Relaxed structures: Al2S2Se

In Al2S2Se, a fraction x of the S atoms was replaced by Te. Every composition used one cell of 10 atoms with 4 of these sites, and the atoms and the lattice relaxed.

Al2S2Se (I41md), relaxed in LDA (VASP):
{"group": "I4_1md", "cell": {"a": 6.74, "c": 10.209}, "sites": [["Al", "8b", 0, 0.2258, 0.75], ["S", "8b", 0, 0.2492, 0.9708], ["Se", "4a", 0, 0, 0.3606]]}

Al2S2Se (I41md), relaxed in rSCAN (GPAW):
{"group": "I4_1md", "cell": {"a": 6.854, "c": 10.419}, "sites": [["Al", "8b", 0, 0.2249, 0.75], ["S", "8b", 0, 0.2547, 0.9672], ["Se", "4a", 0, 0, 0.3678]]}

Al2S2Se (I41md), relaxed in mBEEF (VASP):
{"group": "I4_1md", "cell": {"a": 6.888, "c": 10.47}, "sites": [["Al", "8b", 0, 0.2241, 0.7499], ["S", "8b", 0, 0.2578, 0.9655], ["Se", "4a", 0, 0, 0.3714]]}

Al2S2Se (I41md), relaxed in WC (SIESTA):
{"group": "I4_1md", "cell": {"a": 6.834, "c": 10.334}, "sites": [["Al", "8b", 0, 0.2264, 0.75], ["S", "8b", 0, 0.25, 0.9709], ["Se", "4a", 0, 0, 0.3605]]}

Al4TeS3Se2 (Cm), relaxed in r2SCAN (VASP):
{"group": "Cm", "cell": {"a": 12.489, "b": 7.027, "c": 7.035, "beta": 119.77}, "sites": [["Al", "2a", 0.4955, 0.5, 0.2184], ["Al", "2a", 0.4955, 0.5, 0.7742], ["Al", "4b", 0.2511, 0.232, 0.7537], ["S", "2a", 0.2041, 0, 0.9329], ["S", "4b", 0.4599, 0.2618, 0.9646], ["Se", "2a", 0.124, 0.5, 0.6544], ["Se", "2a", 0.3752, 0.5, 0.3901], ["Te", "2a", 0.2382, 0, 0.4478]]}

Al4TeS3Se2 (Cm), relaxed in PBEsol (GPAW):
{"group": "Cm", "cell": {"a": 12.362, "b": 6.971, "c": 6.994, "beta": 119.79}, "sites": [["Al", "2a", 0.4956, 0.5, 0.7746], ["Al", "2a", 0.4964, 0.5, 0.2212], ["Al", "4b", 0.2506, 0.2329, 0.7513], ["S", "2a", 0.2068, 0, 0.9387], ["S", "4b", 0.4622, 0.2579, 0.9676], ["Se", "2a", 0.1181, 0.5, 0.6485], ["Se", "2a", 0.3703, 0.5, 0.3874], ["Te", "2a", 0.2417, 0, 0.4463]]}

Al2TeSSe (Cc), relaxed in r2SCAN (VASP):
{"group": "Cc", "cell": {"a": 10.444, "b": 9.763, "c": 7.255, "beta": 129.0}, "sites": [["Al", "4a", 0.0094, 0.2375, 0.5058], ["Al", "4a", 0.2443, 0.0133, 0.505], ["S", "4a", 0.0716, 0.0077, 0.6034], ["Se", "4a", 0.4719, 0.1326, 0.2406], ["Te", "4a", 0.2756, 0.2841, 0.5409]]}

Al2TeSSe (Cc), relaxed in PBEsol (GPAW):
{"group": "Cc", "cell": {"a": 10.363, "b": 9.676, "c": 7.166, "beta": 129.05}, "sites": [["Al", "4a", 0.0088, 0.2397, 0.5046], ["Al", "4a", 0.2453, 0.0147, 0.5058], ["S", "4a", 0.0671, 0.0062, 0.5984], ["Se", "4a", 0.4773, 0.1307, 0.2523], ["Te", "4a", 0.2743, 0.2876, 0.5345]]}

Al2TeSSe (Cc), relaxed in LDA (VASP):
{"group": "Cc", "cell": {"a": 10.352, "b": 9.468, "c": 7.097, "beta": 129.16}, "sites": [["Al", "4a", 0.0081, 0.2389, 0.504], ["Al", "4a", 0.2471, 0.016, 0.5063], ["S", "4a", 0.0698, 0.0028, 0.5975], ["Se", "4a", 0.4768, 0.1329, 0.2556], ["Te", "4a", 0.271, 0.2939, 0.5321]]}

Al2TeSSe (Cc), relaxed in rSCAN (GPAW):
{"group": "Cc", "cell": {"a": 10.433, "b": 9.765, "c": 7.255, "beta": 129.01}, "sites": [["Al", "4a", 0.0093, 0.2376, 0.5056], ["Al", "4a", 0.2443, 0.0132, 0.5049], ["S", "4a", 0.0713, 0.0077, 0.6032], ["Se", "4a", 0.4722, 0.1327, 0.2409], ["Te", "4a", 0.2758, 0.2837, 0.5409]]}

Al2TeSSe (Cc), relaxed in mBEEF (VASP):
{"group": "Cc", "cell": {"a": 10.433, "b": 9.87, "c": 7.298, "beta": 128.88}, "sites": [["Al", "4a", 0.0098, 0.2374, 0.5064], ["Al", "4a", 0.243, 0.0121, 0.5036], ["S", "4a", 0.0723, 0.0105, 0.6057], ["Se", "4a", 0.4701, 0.132, 0.2343], ["Te", "4a", 0.2775, 0.2788, 0.5455]]}

Al2TeSSe (Cc), relaxed in WC (SIESTA):
{"group": "Cc", "cell": {"a": 10.416, "b": 9.731, "c": 7.185, "beta": 129.06}, "sites": [["Al", "4a", 0.0087, 0.2398, 0.5048], ["Al", "4a", 0.2457, 0.0146, 0.5057], ["S", "4a", 0.0664, 0.0059, 0.5969], ["Se", "4a", 0.4782, 0.1306, 0.2548], ["Te", "4a", 0.2738, 0.2873, 0.5334]]}

Al4Te3SSe2 (Cm), relaxed in PBEsol (GPAW):
{"group": "Cm", "cell": {"a": 13.107, "b": 7.376, "c": 7.263, "beta": 118.28}, "sites": [["Al", "2a", 0.2478, 0.5, 0.493], ["Al", "2a", 0.249, 0.5, 0.0136], ["Al", "4b", 0.4934, 0.2705, 0.991], ["S", "2a", 0.4458, 0.5, 0.1616], ["Se", "2a", 0.1272, 0.5, 0.6508], ["Se", "2a", 0.3812, 0, 0.9056], ["Te", "2a", 0.4773, 0.5, 0.6924], ["Te", "4b", 0.2196, 0.2339, 0.2277]]}

Al2Te2Se (I41md), relaxed in PBEsol (GPAW):
{"group": "I4_1md", "cell": {"a": 7.494, "c": 12.082}, "sites": [["Al", "8b", 0, 0.2392, 0.7452], ["Se", "4a", 0, 0, 0.3853], ["Te", "8b", 0, 0.2401, 0.9632]]}

Al2Te2Se (I41md), relaxed in mBEEF (VASP):
{"group": "I4_1md", "cell": {"a": 7.567, "c": 12.291}, "sites": [["Al", "8b", 0, 0.2394, 0.7455], ["Se", "4a", 0, 0, 0.3917], ["Te", "8b", 0, 0.247, 0.9597]]}

Al2Te2Se (I41md), relaxed in WC (SIESTA):
{"group": "I4_1md", "cell": {"a": 7.547, "c": 12.159}, "sites": [["Al", "8b", 0, 0.2392, 0.7453], ["Se", "4a", 0, 0, 0.3852], ["Te", "8b", 0, 0.2405, 0.9632]]}
